Relaxed surfaces of SSeMg2 (R-3m)

Miller indices refer to the conventional cell with roughly a = 3.8 Å, c = 18.4 Å. A slab's termination, or an adsorbate's site, needn't be the most stable one. Unless it was free, the lattice is the bulk crystal's, which may come from another functional.

A (10-14) slab (12 Mg, 6 S and 6 Se atoms), relaxed in r2SCAN+rVV10:
24
Lattice="3.764 0 0 0 7.5298 0 0 0 27.6966" pbc="T T F"
Se 1.882 1.872 7.018
S 1.882 5.664 7.193
Mg 0 3.821 7.305
Mg 0 7.481 7.346
Mg 1.882 1.83 9.786
Mg 1.882 5.697 9.786
S 0 0.015 9.876
Se 0 3.748 9.892
Mg 0 0.058 12.505
S 1.882 1.882 12.51
Se 1.882 5.651 12.497
Mg 0 3.71 12.587
Mg 1.882 1.934 15.11
S 0 3.763 15.187
Mg 1.882 5.586 15.192
Se 0 7.524 15.2
Se 1.882 1.897 17.804
S 1.882 5.63 17.821
Mg 0 3.814 17.91
Mg 0 7.477 17.91
Mg 1.882 1.824 20.391
Mg 1.882 5.694 20.351
S 0 7.51 20.503
Se 0 3.772 20.678
